Relaxed point defects in Ru4TeSe7 (P21)

Each is one defect in a periodic cell, named by the atoms that it adds and removes. Nearby atoms may have rearranged, and its site needn't be the most stable one. Unless it was free, the lattice is the bulk crystal's, which may come from another functional.

One interstitial Se atom (Ru32Se57Te8, charge +5, atomic moments summing to 0.9 μB), relaxed in r2SCAN+rVV10:
97
Lattice="0.0814 0 -12.0316 -12.0328 0 0.0397 0.0407 12.03 -6.0158" pbc="T T T"
Se -8.131 11.323 -17.238
Se -2.181 11.301 -17.241
Ru -8.845 9.04 -16.505
Ru -2.93 9.045 -16.524
Ru -11.91 11.972 -16.483
Se -11.116 9.742 -15.775
Se -5.177 9.781 -15.803
Se -0.685 6.725 -14.29
Se -6.598 6.774 -14.262
Se -2.185 9.751 -14.26
Se -8.157 9.769 -14.236
Ru -8.849 6.021 -13.584
Ru -11.927 8.982 -13.57
Ru -2.952 6.015 -13.506
Ru -5.895 9.064 -13.548
Se -9.634 2.249 -12.843
Se -3.658 2.284 -12.805
Te -11.213 5.281 -12.752
Se -5.2 5.298 -12.809
Se -9.609 8.281 -12.831
Se -3.647 8.323 -12.83
Te -11.192 11.303 -12.8
Se -5.189 11.339 -12.804
Se -8.138 5.017 -11.531
Te -0.675 2.249 -11.266
Te -0.735 8.299 -11.325
Se -6.522 8.429 -11.31
Se -6.63 2.254 -11.24
Se -2.304 5.244 -11.25
Se -8.185 11.334 -11.245
Se -2.241 11.324 -11.226
Ru -8.911 2.969 -10.554
Ru -5.916 0.013 -10.51
Ru -3.009 3.023 -10.497
Ru -5.945 6.047 -10.505
Ru -0.073 5.987 -10.469
Ru -8.865 8.994 -10.507
Ru -3.006 9.054 -10.498
Ru 0.066 12.023 -10.5
Se -8.226 6.708 -9.876
Se -9.657 0.705 -9.798
Se -3.667 0.727 -9.785
Se -11.185 3.732 -9.771
Se -5.263 3.73 -9.776
Se -3.677 6.76 -9.774
Se -11.211 9.856 -9.836
Se -5.217 9.821 -9.748
Se -10.54 7.253 -9.199
Se -0.719 0.718 -8.296
Se -6.631 0.733 -8.237
Se -8.212 3.709 -8.24
Se -2.263 3.695 -8.221
Se -0.891 6.624 -8.188
Se -2.229 9.721 -8.247
Se -8.163 9.79 -8.216
Se -6.439 6.768 -8.02
Ru -11.86 8.857 -7.637
Ru -8.892 0.015 -7.529
Ru -2.971 -0.001 -7.501
Ru -11.957 2.965 -7.548
Ru -5.957 3.014 -7.495
Ru -8.865 6.065 -7.54
Ru -5.911 9.065 -7.476
Ru -2.963 12.021 -7.499
Ru -3.039 5.99 -7.439
Se -9.665 2.272 -6.818
Se -3.698 2.27 -6.783
Se -3.679 8.315 -6.755
Te -11.219 11.268 -6.783
Se -5.227 11.345 -6.77
Te -11.23 5.22 -6.712
Se -5.2 5.194 -6.666
Se -9.563 8.347 -6.692
Te -0.718 2.283 -5.265
Te -0.677 8.271 -5.258
Se -6.688 2.285 -5.224
Se -8.236 5.284 -5.204
Se -2.282 5.276 -5.164
Se -6.648 8.33 -5.183
Ru -5.972 0.013 -4.489
Ru -8.957 2.995 -4.533
Ru -3.039 3.023 -4.474
Ru -5.971 6.014 -4.477
Ru -11.982 5.971 -4.425
Se -9.693 0.728 -3.781
Se -3.714 0.741 -3.765
Se -5.295 3.732 -3.753
Se -9.702 6.749 -3.781
Se -3.711 6.756 -3.759
Se -11.222 3.711 -3.725
Se -0.758 0.715 -2.265
Se -8.256 3.699 -2.272
Se -6.671 0.746 -2.217
Se -2.288 3.716 -2.209
Ru -8.928 0.005 -1.518
Ru -12.008 2.96 -1.508
Ru -6 3.015 -1.49

Ru in place of one Te atom (Ru33Se56Te7, charge +2), loosely relaxed in r2SCAN+rVV10:
96
Lattice="0.0814 0 -12.0316 -12.0328 0 0.0397 0.0407 12.03 -6.0158" pbc="T T T"
Se -8.165 11.306 -17.252
Se -2.233 11.333 -17.263
Ru -2.96 9.052 -16.511
Se -11.142 9.761 -15.773
Se -5.23 9.761 -15.8
Se -6.609 6.748 -14.252
Se -0.687 6.72 -14.289
Se -8.184 9.748 -14.252
Se -2.216 9.732 -14.243
Ru 0.093 8.98 -13.589
Ru -5.932 3.014 -13.507
Ru -8.862 6.021 -13.541
Ru -2.945 6.005 -13.513
Ru -5.929 9.026 -13.525
Ru -2.964 12.021 -13.513
Ru -0.001 2.906 -13.379
Se -9.62 2.256 -12.784
Se -3.656 2.26 -12.813
Te -11.188 5.277 -12.762
Se -5.216 5.302 -12.791
Se -9.625 8.295 -12.822
Se -3.679 8.3 -12.802
Te -11.199 11.284 -12.776
Se -5.229 11.31 -12.791
Te -0.674 8.276 -11.268
Se -6.63 2.292 -11.231
Se -8.187 5.292 -11.234
Se -2.217 5.277 -11.242
Se -6.657 8.298 -11.241
Se -8.208 11.3 -11.235
Se -2.253 11.293 -11.214
Ru -0.581 2.368 -11.141
Ru -0.019 0.178 -10.55
Ru -5.948 0.018 -10.512
Ru -8.889 3 -10.528
Ru -2.841 2.951 -10.55
Ru -5.934 6.018 -10.507
Ru 0.051 5.968 -10.493
Ru -8.922 9.012 -10.525
Ru -3.008 9.021 -10.501
Ru 0.061 11.994 -10.484
Se -9.642 0.738 -9.782
Se -3.691 0.722 -9.779
Se -11.183 3.683 -9.783
Se -5.234 3.751 -9.768
Se -9.66 6.725 -9.785
Se -3.686 6.733 -9.782
Se -11.183 9.734 -9.752
Se -5.269 9.754 -9.788
Se -0.768 0.727 -8.255
Se -0.724 6.731 -8.267
Se -6.65 0.734 -8.229
Se -8.214 3.745 -8.232
Se -2.242 3.727 -8.216
Se -6.642 6.749 -8.234
Se -8.226 9.745 -8.239
Se -2.266 9.722 -8.236
Ru 0.044 2.955 -7.572
Ru 0.047 8.987 -7.566
Ru -8.918 0.014 -7.521
Ru -5.959 3.016 -7.503
Ru -8.902 6.029 -7.524
Ru -2.988 6.011 -7.498
Ru -5.972 9.03 -7.508
Ru -3.007 12.02 -7.508
Se -9.666 2.283 -6.801
Se -3.716 2.284 -6.786
Te -11.227 5.268 -6.754
Se -5.255 5.302 -6.775
Se -9.67 8.296 -6.805
Se -3.715 8.302 -6.784
Te -11.247 11.292 -6.761
Se -5.277 11.308 -6.788
Se -6.706 2.288 -5.224
Te -0.713 2.27 -5.225
Se -8.239 5.296 -5.214
Se -2.285 5.292 -5.196
Se -6.703 8.305 -5.226
Te -0.719 8.288 -5.243
Ru -5.997 0.009 -4.494
Ru -8.967 3.006 -4.498
Ru -3.045 3.027 -4.479
Ru -5.986 6.03 -4.495
Ru 0.026 5.979 -4.465
Ru -8.966 9.03 -4.513
Se -9.703 0.72 -3.775
Se -3.746 0.728 -3.78
Se -5.314 3.75 -3.764
Se -9.697 6.738 -3.776
Se -3.73 6.756 -3.766
Se -11.231 3.729 -3.693
Se -6.701 0.736 -2.218
Se -0.806 0.704 -2.234
Se -8.273 3.733 -2.22
Se -2.324 3.72 -2.196
Ru -8.964 0.01 -1.5

Ru in place of one Te atom (Ru33Se56Te7, charge +4), loosely relaxed in r2SCAN+rVV10:
96
Lattice="0.0814 0 -12.0316 -12.0328 0 0.0397 0.0407 12.03 -6.0158" pbc="T T T"
Se -2.23 11.336 -17.253
Se -8.162 11.302 -17.249
Ru -2.965 9.058 -16.508
Se -11.141 9.763 -15.766
Se -5.235 9.761 -15.8
Se -0.69 6.722 -14.29
Se -6.606 6.751 -14.257
Se -8.183 9.749 -14.253
Se -2.223 9.724 -14.238
Ru -5.929 3.016 -13.505
Ru -8.858 6.025 -13.546
Ru -2.945 6.005 -13.513
Ru -11.938 8.976 -13.549
Ru -5.932 9.027 -13.524
Ru -2.962 12.024 -13.508
Ru 0.013 2.903 -13.382
Se -9.613 2.251 -12.804
Se -3.652 2.265 -12.817
Te -11.179 5.276 -12.775
Se -5.219 5.304 -12.796
Se -9.623 8.298 -12.828
Se -3.683 8.3 -12.801
Te -11.185 11.269 -12.759
Se -5.229 11.31 -12.789
Se -2.23 5.289 -11.257
Te -0.675 8.275 -11.263
Se -6.631 2.289 -11.23
Se -8.19 5.295 -11.242
Se -6.657 8.302 -11.243
Se -8.207 11.298 -11.228
Se -2.256 11.289 -11.207
Ru -0.554 2.397 -11.124
Ru -2.803 2.956 -10.56
Ru -5.948 0.02 -10.513
Ru -0.011 0.204 -10.53
Ru -8.93 3.004 -10.526
Ru 0.067 5.937 -10.484
Ru -5.94 6.014 -10.509
Ru -8.923 9.007 -10.522
Ru -3.01 9.016 -10.496
Ru 0.066 11.994 -10.479
Se -9.634 0.729 -9.773
Se -3.687 0.724 -9.777
Se -11.143 3.733 -9.762
Se -5.243 3.747 -9.774
Se -9.644 6.745 -9.798
Se -3.698 6.739 -9.779
Se -5.271 9.752 -9.786
Se -11.185 9.735 -9.744
Se -0.738 6.739 -8.266
Se -6.643 0.729 -8.229
Se -0.782 0.691 -8.231
Se -8.206 3.736 -8.229
Se -2.26 3.742 -8.21
Se -6.65 6.748 -8.236
Se -8.23 9.745 -8.236
Se -2.268 9.723 -8.232
Ru 0.029 2.953 -7.654
Ru 0.043 8.991 -7.56
Ru -8.912 0.016 -7.519
Ru -5.963 3.015 -7.505
Ru -8.918 6.015 -7.535
Ru -2.994 6.012 -7.506
Ru -5.979 9.027 -7.511
Ru -3.002 12.021 -7.5
Se -9.66 2.275 -6.807
Se -3.724 2.283 -6.782
Se -5.265 5.304 -6.78
Se -9.674 8.292 -6.806
Se -3.719 8.31 -6.782
Se -5.277 11.307 -6.789
Te -11.246 5.269 -6.745
Te -11.243 11.296 -6.75
Se -6.7 2.283 -5.223
Te -0.708 2.267 -5.238
Se -8.246 5.291 -5.219
Se -2.297 5.293 -5.192
Se -6.703 8.303 -5.224
Te -0.723 8.294 -5.235
Ru -5.995 0.005 -4.494
Ru -8.966 3.001 -4.501
Ru -3.044 3.023 -4.484
Ru -5.991 6.024 -4.496
Ru 0.024 5.973 -4.466
Ru -8.967 9.026 -4.513
Se -9.701 0.714 -3.772
Se -3.744 0.722 -3.778
Se -5.314 3.747 -3.766
Se -9.698 6.739 -3.781
Se -3.732 6.761 -3.772
Se -11.227 3.727 -3.704
Se -6.693 0.733 -2.218
Se -0.804 0.702 -2.227
Se -8.268 3.736 -2.221
Se -2.319 3.718 -2.197
Ru -8.958 0.013 -1.493

Ru in place of one Te atom (Ru33Se56Te7, charge +3, atomic moments summing to 1 μB), loosely relaxed in r2SCAN+rVV10:
96
Lattice="0.0814 0 -12.0316 -12.0328 0 0.0397 0.0407 12.03 -6.0158" pbc="T T T"
Se -8.164 11.304 -17.252
Se -2.23 11.335 -17.261
Ru -2.965 9.057 -16.511
Se -11.141 9.762 -15.77
Se -5.234 9.76 -15.8
Se -0.691 6.722 -14.289
Se -6.608 6.752 -14.252
Se -8.185 9.749 -14.252
Se -2.22 9.729 -14.242
Ru -5.928 3.012 -13.509
Ru -8.86 6.022 -13.544
Ru -2.947 6.004 -13.513
Ru -11.939 8.979 -13.549
Ru -5.932 9.029 -13.524
Ru -2.961 12.024 -13.511
Ru 0.008 2.903 -13.381
Se -9.614 2.255 -12.792
Se -3.652 2.262 -12.812
Te -11.184 5.277 -12.77
Se -5.219 5.3 -12.795
Se -9.624 8.296 -12.824
Se -3.682 8.301 -12.803
Te -11.193 11.276 -12.767
Se -5.227 11.312 -12.792
Te -0.677 8.276 -11.266
Se -6.628 2.29 -11.232
Se -8.187 5.293 -11.238
Se -2.224 5.282 -11.25
Se -6.658 8.3 -11.243
Se -8.208 11.3 -11.232
Se -2.257 11.288 -11.212
Ru -0.565 2.38 -11.134
Ru -2.818 2.952 -10.551
Ru -5.95 0.019 -10.509
Ru -0.013 0.189 -10.543
Ru -8.905 3 -10.526
Ru -5.935 6.017 -10.509
Ru 0.062 5.951 -10.486
Ru -8.923 9.011 -10.523
Ru -3.011 9.016 -10.498
Ru 0.059 11.991 -10.48
Se -9.637 0.732 -9.779
Se -3.689 0.721 -9.778
Se -11.161 3.707 -9.774
Se -5.238 3.749 -9.771
Se -9.649 6.734 -9.792
Se -3.692 6.734 -9.779
Se -5.271 9.753 -9.788
Se -11.185 9.732 -9.748
Se -0.733 6.735 -8.267
Se -6.648 0.734 -8.227
Se -0.772 0.708 -8.245
Se -8.211 3.743 -8.229
Se -2.254 3.737 -8.209
Se -6.646 6.75 -8.236
Se -8.229 9.746 -8.237
Se -2.268 9.723 -8.235
Ru 0.033 2.957 -7.615
Ru 0.044 8.988 -7.563
Ru -8.916 0.015 -7.52
Ru -5.96 3.018 -7.503
Ru -8.909 6.025 -7.527
Ru -2.992 6.014 -7.499
Ru -5.976 9.03 -7.51
Ru -3.009 12.019 -7.506
Se -9.664 2.28 -6.803
Se -3.721 2.283 -6.783
Se -5.261 5.305 -6.776
Se -9.673 8.295 -6.805
Se -3.719 8.308 -6.784
Te -11.243 11.292 -6.758
Se -5.279 11.307 -6.785
Te -11.235 5.27 -6.749
Se -6.702 2.284 -5.224
Te -0.71 2.266 -5.231
Se -8.242 5.293 -5.215
Se -2.289 5.293 -5.192
Se -6.703 8.304 -5.227
Te -0.722 8.293 -5.239
Ru -5.996 0.005 -4.497
Ru -8.965 3.002 -4.499
Ru -3.043 3.024 -4.48
Ru -5.989 6.028 -4.492
Ru 0.027 5.978 -4.463
Ru -8.965 9.028 -4.512
Se -9.705 0.715 -3.774
Se -3.745 0.725 -3.781
Se -5.313 3.749 -3.767
Se -9.696 6.74 -3.779
Se -3.731 6.759 -3.769
Se -11.227 3.729 -3.702
Se -6.695 0.731 -2.22
Se -0.808 0.702 -2.229
Se -8.269 3.733 -2.221
Se -2.321 3.719 -2.196
Ru -8.959 0.014 -1.498

Ru in place of one Te atom (Ru33Se56Te7, charge +1, atomic moments summing to 1 μB), loosely relaxed in r2SCAN+rVV10:
96
Lattice="0.0814 0 -12.0316 -12.0328 0 0.0397 0.0407 12.03 -6.0158" pbc="T T T"
Se -8.166 11.304 -17.252
Se -2.219 11.336 -17.259
Ru -2.963 9.052 -16.511
Se -11.143 9.755 -15.777
Se -5.229 9.763 -15.799
Se -0.689 6.717 -14.288
Se -8.185 9.751 -14.253
Se -6.61 6.748 -14.249
Se -2.211 9.736 -14.246
Ru -11.937 8.979 -13.552
Ru -5.931 3.012 -13.509
Ru -8.864 6.021 -13.54
Ru -2.95 6.003 -13.507
Ru -5.93 9.029 -13.524
Ru -2.959 12.024 -13.511
Ru 0.027 2.908 -13.418
Se -9.633 2.255 -12.777
Se -3.651 2.264 -12.805
Te -11.189 5.274 -12.763
Se -5.216 5.296 -12.789
Se -9.626 8.294 -12.819
Se -3.676 8.3 -12.803
Te -11.203 11.287 -12.779
Se -5.223 11.312 -12.792
Te -0.679 8.28 -11.269
Se -6.637 2.293 -11.234
Ru -0.599 2.365 -11.177
Se -8.19 5.288 -11.232
Se -2.213 5.263 -11.236
Se -6.657 8.298 -11.241
Se -8.206 11.301 -11.237
Se -2.251 11.293 -11.217
Ru -5.951 0.016 -10.508
Ru 0.005 0.134 -10.529
Ru -8.894 2.995 -10.522
Ru -2.876 2.961 -10.519
Ru -5.935 6.021 -10.507
Ru 0.059 5.981 -10.495
Ru -8.921 9.013 -10.523
Ru -3.011 9.028 -10.502
Ru 0.06 11.993 -10.485
Se -9.653 0.738 -9.781
Se -3.692 0.721 -9.779
Se -11.209 3.686 -9.809
Se -5.242 3.75 -9.769
Se -9.659 6.726 -9.785
Se -3.682 6.731 -9.781
Se -11.185 9.736 -9.751
Se -5.269 9.757 -9.784
Se -0.761 0.733 -8.264
Se -0.723 6.734 -8.272
Se -6.652 0.738 -8.227
Se -8.218 3.746 -8.234
Se -2.24 3.727 -8.219
Se -6.643 6.752 -8.235
Se -2.263 9.727 -8.236
Se -8.228 9.752 -8.238
Ru 0.037 2.959 -7.569
Ru 0.048 8.988 -7.566
Ru -8.917 0.016 -7.522
Ru -5.962 3.019 -7.5
Ru -8.902 6.032 -7.521
Ru -2.985 6.013 -7.492
Ru -5.973 9.033 -7.506
Ru -3.003 12.023 -7.507
Se -9.671 2.283 -6.804
Se -3.715 2.287 -6.784
Te -11.228 5.269 -6.759
Se -5.254 5.304 -6.775
Se -9.671 8.298 -6.804
Se -3.715 8.305 -6.785
Te -11.247 11.3 -6.753
Se -5.269 11.312 -6.78
Se -6.705 2.287 -5.222
Te -0.713 2.267 -5.229
Se -8.238 5.293 -5.215
Se -2.282 5.287 -5.193
Se -6.7 8.303 -5.225
Te -0.72 8.288 -5.245
Ru -5.994 0.009 -4.496
Ru -8.966 3.004 -4.5
Ru -3.044 3.024 -4.477
Ru -5.985 6.028 -4.491
Ru 0.027 5.98 -4.466
Ru -8.963 9.024 -4.511
Se -9.704 0.719 -3.775
Se -3.741 0.728 -3.776
Se -5.31 3.747 -3.762
Se -9.697 6.735 -3.776
Se -3.729 6.755 -3.762
Se -11.227 3.73 -3.704
Se -6.696 0.734 -2.216
Se -0.8 0.704 -2.238
Se -8.275 3.729 -2.217
Se -2.322 3.714 -2.188
Ru -8.959 0.014 -1.502

Ru in place of one Se atom (Ru33Se55Te8, charge +2), loosely relaxed in r2SCAN+rVV10:
96
Lattice="0.0814 0 -12.0316 -12.0328 0 0.0397 0.0407 12.03 -6.0158" pbc="T T T"
Se -8.168 11.302 -17.247
Se -2.205 11.286 -17.221
Ru -2.961 9.033 -16.507
Ru 0.094 11.976 -16.5
Se -11.144 9.727 -15.762
Se -5.222 9.753 -15.794
Se -0.675 6.725 -14.279
Se -6.607 6.759 -14.24
Se -8.185 9.749 -14.249
Se -2.193 9.726 -14.247
Ru -5.921 3.016 -13.514
Ru -8.861 6.035 -13.536
Ru -2.94 6.017 -13.505
Ru -11.938 8.98 -13.544
Ru -5.917 9.04 -13.515
Se -9.631 2.274 -12.818
Se -3.67 2.288 -12.814
Te -11.189 5.267 -12.765
Se -5.213 5.311 -12.788
Se -9.63 8.292 -12.816
Se -3.668 8.313 -12.796
Te -11.196 11.274 -12.759
Se -5.232 11.328 -12.761
Te -0.677 2.252 -11.269
Te -0.676 8.269 -11.259
Se -6.666 2.283 -11.231
Se -8.202 5.296 -11.233
Se -2.239 5.284 -11.213
Se -6.657 8.301 -11.232
Se -8.217 11.298 -11.223
Se -2.244 11.296 -11.189
Ru -5.953 0.006 -10.494
Ru -8.925 3.002 -10.529
Ru -3.014 3.01 -10.528
Ru -5.946 6.024 -10.498
Ru 0.059 5.964 -10.48
Ru -8.924 9.014 -10.525
Ru -3.008 9.044 -10.495
Ru 0.05 11.976 -10.478
Se -9.665 0.714 -9.792
Se -3.71 0.751 -9.786
Se -5.265 3.75 -9.796
Se -9.663 6.731 -9.791
Se -3.687 6.75 -9.772
Se -5.27 9.747 -9.769
Se -11.185 3.721 -9.749
Se -11.185 9.727 -9.745
Se -0.711 0.708 -8.271
Se -8.227 3.746 -8.257
Se -0.725 6.722 -8.269
Se -6.653 0.718 -8.232
Se -2.23 3.732 -8.24
Se -6.654 6.741 -8.232
Se -8.227 9.744 -8.231
Se -2.248 9.734 -8.224
Ru -8.91 0.024 -7.517
Ru -11.934 2.955 -7.522
Ru -5.827 2.951 -7.454
Ru -8.902 6.027 -7.528
Ru -3.002 6.038 -7.478
Ru -11.977 8.971 -7.532
Ru -5.964 9.013 -7.499
Ru -3.032 0.15 -7.423
Ru -3.619 2.39 -6.875
Se -9.647 2.281 -6.801
Te -11.226 5.27 -6.75
Se -5.239 5.309 -6.751
Se -9.669 8.289 -6.8
Se -3.714 8.309 -6.779
Te -11.237 11.274 -6.751
Se -5.264 11.31 -6.767
Te -0.714 2.236 -5.264
Se -6.691 2.263 -5.195
Se -8.242 5.296 -5.218
Se -2.277 5.299 -5.196
Se -6.702 8.3 -5.217
Te -0.713 8.267 -5.247
Ru -3.119 2.98 -4.618
Ru -5.997 -0.001 -4.478
Ru -8.968 3 -4.516
Ru -5.981 6.019 -4.48
Ru 0.03 5.961 -4.463
Ru -8.965 9.013 -4.506
Se -9.71 0.715 -3.769
Se -3.756 0.719 -3.765
Se -9.701 6.73 -3.771
Se -3.729 6.745 -3.751
Se -11.234 3.715 -3.729
Se -5.324 3.757 -3.747
Se -6.699 0.729 -2.198
Se -0.77 0.709 -2.242
Se -8.271 3.735 -2.215
Se -2.278 3.743 -2.201
Ru -8.952 0.014 -1.503
Ru -3.04 0.002 -1.466
Ru -12.019 2.964 -1.517

Ru in place of one Se atom (Ru33Se55Te8, charge +4), relaxed in r2SCAN+rVV10:
96
Lattice="0.0814 0 -12.0316 -12.0328 0 0.0397 0.0407 12.03 -6.0158" pbc="T T T"
Se -8.142 11.3 -17.252
Se -2.177 11.36 -17.197
Ru -2.971 9.061 -16.495
Se -5.221 9.776 -15.798
Se -11.16 9.75 -15.749
Se -0.702 6.741 -14.284
Se -6.599 6.763 -14.263
Se -8.175 9.754 -14.26
Se -2.22 9.738 -14.225
Ru -8.85 6.037 -13.552
Ru -5.907 3.026 -13.517
Ru -2.95 6.023 -13.51
Ru -11.937 8.968 -13.529
Ru -5.927 9.041 -13.529
Se -9.592 2.245 -12.865
Se -3.61 2.307 -12.768
Te -11.177 5.28 -12.807
Se -5.216 5.309 -12.805
Se -9.615 8.307 -12.838
Se -3.677 8.314 -12.797
Se -5.214 11.312 -12.78
Te -11.172 11.263 -12.731
Se -8.173 5.309 -11.296
Se -6.628 2.3 -11.249
Se -2.302 5.32 -11.245
Se -6.65 8.318 -11.246
Te -0.679 8.285 -11.235
Se -8.18 11.307 -11.218
Se -2.246 11.302 -11.185
Te -0.411 2.527 -10.985
Ru -5.947 0.02 -10.507
Ru -9.044 3.014 -10.538
Ru -2.968 3.081 -10.457
Ru 0.048 5.827 -10.467
Ru -5.961 6.023 -10.513
Ru -8.924 9.027 -10.53
Ru -3.013 9.036 -10.475
Ru -11.93 0.01 -10.366
Ru -11.952 11.984 -10.425
Se -9.649 0.692 -9.767
Se -3.673 0.762 -9.768
Se -5.25 3.747 -9.793
Se -9.638 6.757 -9.846
Se -3.713 6.77 -9.764
Se -5.266 9.767 -9.776
Se -11.184 9.737 -9.72
Ru -10.689 4.213 -9.29
Se -6.626 0.721 -8.225
Se -0.768 0.663 -8.197
Se -8.18 3.684 -8.224
Se -2.292 3.742 -8.217
Se -6.662 6.74 -8.238
Se -0.781 6.752 -8.247
Se -8.225 9.738 -8.236
Se -2.265 9.756 -8.205
Ru -11.955 2.952 -7.706
Ru -8.996 5.931 -7.626
Ru 0.051 8.976 -7.558
Ru -8.894 0.019 -7.505
Ru -2.997 0.005 -7.463
Ru -5.947 3.012 -7.508
Ru -3.003 6.026 -7.485
Ru -5.981 9.026 -7.507
Se -9.634 2.233 -6.782
Se -3.713 2.281 -6.756
Se -5.269 5.302 -6.773
Se -9.691 8.285 -6.812
Se -3.723 8.325 -6.767
Se -5.243 11.321 -6.772
Te -11.303 5.278 -6.721
Te -11.24 11.297 -6.703
Se -6.675 2.284 -5.212
Te -0.69 2.254 -5.247
Se -8.259 5.28 -5.228
Se -2.311 5.296 -5.18
Se -6.704 8.307 -5.225
Te -0.734 8.292 -5.225
Ru -5.975 0.009 -4.484
Ru -8.959 3 -4.516
Ru -3.03 3.027 -4.484
Ru -5.996 6.024 -4.502
Ru 0.011 5.968 -4.454
Ru -8.967 9.013 -4.513
Se -9.69 0.705 -3.764
Se -5.285 3.747 -3.759
Se -9.706 6.738 -3.789
Se -3.744 6.767 -3.765
Se -3.715 0.734 -3.74
Se -11.224 3.708 -3.717
Se -6.672 0.727 -2.208
Se -0.754 0.734 -2.195
Se -8.231 3.741 -2.235
Se -2.264 3.723 -2.191
Ru -8.942 0.001 -1.495
Ru -11.961 2.98 -1.473
Ru -3.013 0.014 -1.448

Ru in place of one Se atom (Ru33Se55Te8, charge -2), loosely relaxed in r2SCAN+rVV10:
96
Lattice="0.0814 0 -12.0316 -12.0328 0 0.0397 0.0407 12.03 -6.0158" pbc="T T T"
Se -8.156 11.294 -17.258
Se -2.205 11.285 -17.225
Ru -2.963 9.027 -16.511
Ru 0.101 11.975 -16.501
Se -11.14 9.731 -15.76
Se -5.21 9.77 -15.785
Se -0.681 6.718 -14.283
Se -6.611 6.765 -14.252
Se -2.182 9.717 -14.257
Se -8.166 9.758 -14.263
Ru -5.929 3.018 -13.52
Ru -8.86 6.032 -13.534
Ru -2.939 6.011 -13.487
Ru -11.932 8.962 -13.548
Ru -5.915 9.035 -13.518
Se -9.635 2.27 -12.813
Se -3.685 2.287 -12.781
Te -11.181 5.258 -12.758
Se -5.203 5.294 -12.781
Se -9.631 8.284 -12.811
Se -3.673 8.295 -12.785
Te -11.192 11.267 -12.763
Se -5.209 11.323 -12.778
Te -0.691 2.249 -11.261
Te -0.684 8.265 -11.266
Se -6.669 2.285 -11.237
Se -8.19 5.283 -11.241
Se -2.236 5.27 -11.203
Se -6.664 8.298 -11.244
Se -8.2 11.302 -11.241
Se -2.241 11.303 -11.209
Ru -5.956 0.006 -10.5
Ru -8.935 3.003 -10.529
Ru -3.017 3.019 -10.51
Ru -5.943 6.031 -10.507
Ru 0.066 5.968 -10.481
Ru -8.925 9.017 -10.528
Ru -3.006 9.048 -10.492
Ru 0.058 11.982 -10.477
Se -9.672 0.726 -9.786
Se -3.72 0.768 -9.757
Se -5.247 3.77 -9.774
Se -9.666 6.74 -9.784
Se -3.695 6.763 -9.758
Se -5.26 9.769 -9.77
Se -11.194 3.722 -9.736
Se -11.184 9.737 -9.742
Se -0.72 0.712 -8.278
Se -8.216 3.745 -8.253
Se -0.731 6.721 -8.27
Se -6.658 0.759 -8.239
Se -2.304 3.668 -8.157
Se -6.655 6.749 -8.233
Se -8.219 9.757 -8.248
Se -2.245 9.753 -8.232
Ru 0.052 8.976 -7.571
Ru -8.908 0.012 -7.526
Ru -3.005 0.051 -7.495
Ru -11.953 2.953 -7.523
Ru -5.907 3.031 -7.511
Ru -8.911 6.036 -7.529
Ru -2.998 6.056 -7.479
Ru -5.965 9.033 -7.503
Se -9.676 2.264 -6.798
Ru -3.639 2.279 -6.791
Se -5.218 5.28 -6.751
Se -9.68 8.283 -6.793
Se -3.722 8.306 -6.774
Te -11.23 11.276 -6.75
Se -5.253 11.314 -6.764
Te -11.228 5.252 -6.746
Te -0.746 2.241 -5.273
Te -0.722 8.259 -5.253
Se -6.687 2.272 -5.238
Se -8.227 5.276 -5.237
Se -2.27 5.286 -5.205
Se -6.701 8.293 -5.229
Ru -5.983 0.004 -4.492
Ru -8.967 2.994 -4.517
Ru -3.066 3.043 -4.513
Ru -5.984 6.022 -4.481
Ru 0.029 5.963 -4.464
Ru -8.963 9.011 -4.508
Se -9.712 0.725 -3.769
Se -3.744 0.743 -3.769
Se -5.297 3.759 -3.751
Se -9.705 6.733 -3.764
Se -11.233 3.711 -3.727
Se -3.735 6.752 -3.742
Se -6.696 0.746 -2.219
Se -0.776 0.719 -2.249
Se -8.253 3.745 -2.239
Se -2.269 3.747 -2.2
Ru -8.946 0.016 -1.509
Ru -3.039 0.008 -1.474
Ru -12.014 2.961 -1.505
